Relaxed crystal structures

BaTiO3 (R3m), relaxed in PBEsol:
{"group": "R3m", "cell": {"a": 5.635, "c": 6.925}, "sites": [["Ba", "3a", 0, 0, 0], ["Ti", "3a", 0, 0, 0.4889], ["O", "9b", 0.1646, 0.3292, 0.3473]]}

Na2TiO3 (Fddd), relaxed in r2SCAN:
{"group": "Fddd", "origin": 2, "cell": {"a": 6.386, "b": 8.824, "c": 18.266}, "sites": [["Na", "16g", 0.125, 0.125, 0.0479], ["Na", "16g", 0.125, 0.125, 0.8805], ["Ti", "16g", 0.125, 0.125, 0.7098], ["O", "16e", 0.8232, 0.125, 0.125], ["O", "32h", 0.6437, 0.3519, 0.0312]]}

Ag2TiO3 (Fddd), relaxed in r2SCAN:
{"group": "Fddd", "origin": 2, "cell": {"a": 8.037, "b": 7.982, "c": 18.681}, "sites": [["Ag", "16g", 0.125, 0.125, 0.0491], ["Ag", "16g", 0.125, 0.125, 0.89], ["Ti", "16g", 0.125, 0.125, 0.7113], ["O", "16e", 0.773, 0.125, 0.125], ["O", "32h", 0.6786, 0.3697, 0.0243]]}

Na2TiO3 (I4122), relaxed in r2SCAN:
{"group": "I4_122", "cell": {"a": 8.405, "c": 9.576}, "sites": [["Na", "16g", 0.3833, 0.1233, -0.0153], ["Ti", "8e", 0.1409, 0.8591, 0], ["O", "8d", 0.1121, 0.1121, 0], ["O", "16g", 0.1363, 0.8608, 0.2103]]}

Cm2Ti2O7 (Fd-3m), relaxed in r2SCAN:
{"group": "Fd-3m", "origin": 2, "cell": {"a": 10.285}, "sites": [["Cm", "16d", 0.5, 0.5, 0.5], ["Ti", "16c", 0, 0, 0], ["O", "48f", 0.3251, 0.125, 0.125], ["O", "8b", 0.375, 0.375, 0.375]]}

Ti2Ge3O10 (Cm), relaxed in r2SCAN:
{"group": "Cm", "cell": {"a": 13.271, "b": 6.343, "c": 6.977, "beta": 93.85}, "sites": [["Ti", "2a", 0, 0, 0], ["Ge", "2a", 0.2004, 0, 0.2014], ["Ge", "2a", 0.3972, 0, 0.3997], ["Ti", "2a", 0.5959, 0, 0.6094], ["Ge", "2a", 0.8006, 0, 0.7966], ["Ge", "2a", -0.0003, 0, 0.5008], ["Ge", "2a", 0.2006, 0, 0.6968], ["Ge", "2a", 0.395, 0, 0.9023], ["Ti", "2a", 0.5997, 0, 0.1063], ["Ti", "2a", 0.7992, 0, 0.2977], ["O", "2a", 0.0631, 0, 0.7492], ["O", "2a", 0.942, 0, 0.2505], ["O", "2a", 0.259, 0, 0.9544], ["O", "2a", 0.1385, 0, 0.4435], ["O", "2a", 0.4556, 0, 0.1564], ["O", "2a", 0.3374, 0, 0.6444], ["O", "2a", 0.6608, 0, 0.3563], ["O", "2a", 0.5309, 0, 0.8454], ["O", "2a", 0.8626, 0, 0.5622], ["O", "2a", 0.7406, 0, 0.0375], ["O", "4b", -0.0043, 0.3036, 0.4966], ["O", "4b", 0.2009, 0.3036, 0.7022], ["O", "4b", 0.3977, 0.3028, 0.8993], ["O", "4b", 0.6041, 0.307, 0.1022], ["O", "4b", 0.7985, 0.3093, 0.3011]]}

Ti2Ge3O10 (P1), relaxed in r2SCAN:
{"group": "P1", "cell": {"a": 5.346, "b": 6.978, "c": 8.609, "alpha": 106.43, "beta": 86.25, "gamma": 108.06}, "sites": [["Ti", "1a", 0, 0, 0], ["Ti", "1a", 0.595, 0.819, 0.2005], ["Ge", "1a", 0.191, 0.6079, 0.4011], ["Ge", "1a", 0.7977, 0.4103, 0.6011], ["Ge", "1a", 0.4023, 0.217, 0.7999], ["Ge", "1a", 0.0028, 0.5048, -0.0039], ["Ti", "1a", 0.5921, 0.3186, 0.2024], ["Ge", "1a", 0.2019, 0.1145, 0.4076], ["Ti", "1a", 0.7949, 0.9108, 0.6006], ["Ge", "1a", 0.3926, 0.7067, 0.796], ["O", "1a", 0.2399, 0.1286, 0.1915], ["O", "1a", 0.7439, 0.8806, 0.8173], ["O", "1a", 0.8501, 0.9384, 0.3843], ["O", "1a", 0.3483, 0.6875, 0.0115], ["O", "1a", 0.4313, 0.7276, 0.5822], ["O", "1a", 0.9611, 0.4905, 0.215], ["O", "1a", 0.041, 0.5327, 0.7814], ["O", "1a", 0.5539, 0.2867, 0.4232], ["O", "1a", 0.6487, 0.3342, 0.9795], ["O", "1a", 0.1605, 0.0936, 0.6209], ["O", "1a", 0.8768, 0.7449, 0.06], ["O", "1a", 0.1297, 0.2701, 0.938], ["O", "1a", 0.4654, 0.5547, 0.267], ["O", "1a", 0.7213, 0.065, 0.1369], ["O", "1a", 0.0729, 0.3519, 0.4615], ["O", "1a", 0.3126, 0.867, 0.3458], ["O", "1a", 0.6764, 0.1618, 0.6642], ["O", "1a", 0.9163, 0.6578, 0.536], ["O", "1a", 0.2859, 0.958, 0.8573], ["O", "1a", 0.5222, 0.4701, 0.7394]]}

Ti2Ge3O10 (Cm), relaxed in PBEsol:
{"group": "Cm", "cell": {"a": 13.267, "b": 6.371, "c": 6.989, "beta": 94.03}, "sites": [["Ti", "2a", 0, 0, 0], ["Ge", "2a", 0.2048, 0, 0.1912], ["Ge", "2a", 0.4061, 0, 0.3852], ["Ge", "2a", 0.6031, 0, 0.5923], ["Ge", "2a", 0.8005, 0, 0.7904], ["Ti", "2a", 0.0036, 0, 0.4988], ["Ti", "2a", 0.2036, 0, 0.6878], ["Ti", "2a", 0.4018, 0, 0.8858], ["Ge", "2a", 0.6053, 0, 0.0924], ["Ge", "2a", 0.8015, 0, 0.2939], ["O", "2a", 0.0641, 0, 0.7462], ["O", "2a", 0.9367, 0, 0.2358], ["O", "2a", 0.2634, 0, 0.9494], ["O", "2a", 0.1428, 0, 0.4288], ["O", "2a", 0.4682, 0, 0.1483], ["O", "2a", 0.3438, 0, 0.6287], ["O", "2a", 0.6651, 0, 0.3473], ["O", "2a", 0.5451, 0, 0.8381], ["O", "2a", 0.8603, 0, 0.547], ["O", "2a", 0.7423, 0, 0.0378], ["O", "4b", 0.0042, 0.3089, 0.4918], ["O", "4b", 0.2017, 0.3081, 0.691], ["O", "4b", 0.3988, 0.3074, 0.8863], ["O", "4b", 0.6049, 0.3042, 0.0938], ["O", "4b", 0.8053, 0.3071, 0.2893]]}

Ti2Ge3O10 (Pmn21), relaxed in r2SCAN:
{"group": "Pmn2_1", "cell": {"a": 2.901, "b": 22.512, "c": 4.473}, "sites": [["Ti", "2a", 0, 0.0521, 0], ["Ge", "2a", 0, 0.2584, 0.0003], ["Ge", "2a", 0, 0.4517, -0.0005], ["Ge", "2a", 0, 0.6449, -0.0004], ["Ti", "2a", 0, 0.8423, -0.0018], ["O", "2a", 0, 0.1185, 0.3018], ["O", "2a", 0, 0.9863, 0.7161], ["O", "2a", 0, 0.3167, 0.31], ["O", "2a", 0, 0.1972, 0.7098], ["O", "2a", 0, 0.5099, 0.3106], ["O", "2a", 0, 0.3935, 0.6883], ["O", "2a", 0, 0.7033, 0.3082], ["O", "2a", 0, 0.5868, 0.6883], ["O", "2a", 0, 0.9088, 0.2998], ["O", "2a", 0, 0.7794, 0.6943]]}

Ti2Ge3O10 (P-421m), relaxed in r2SCAN:
{"group": "P-42_1m", "cell": {"a": 4.485, "c": 14.565}, "sites": [["Ti", "2c", 0, 0.5, 0.0517], ["Ge", "2c", 0, 0.5, 0.2556], ["Ge", "2c", 0, 0.5, 0.4511], ["Ge", "2c", 0, 0.5, 0.6463], ["Ti", "2c", 0, 0.5, 0.846], ["O", "4e", 0.3044, 0.8044, 0.0509], ["O", "4e", 0.3035, 0.8035, 0.2566], ["O", "4e", 0.3073, 0.8073, 0.4514], ["O", "4e", 0.3064, 0.8064, 0.6466], ["O", "4e", 0.3079, 0.8079, 0.8429]]}
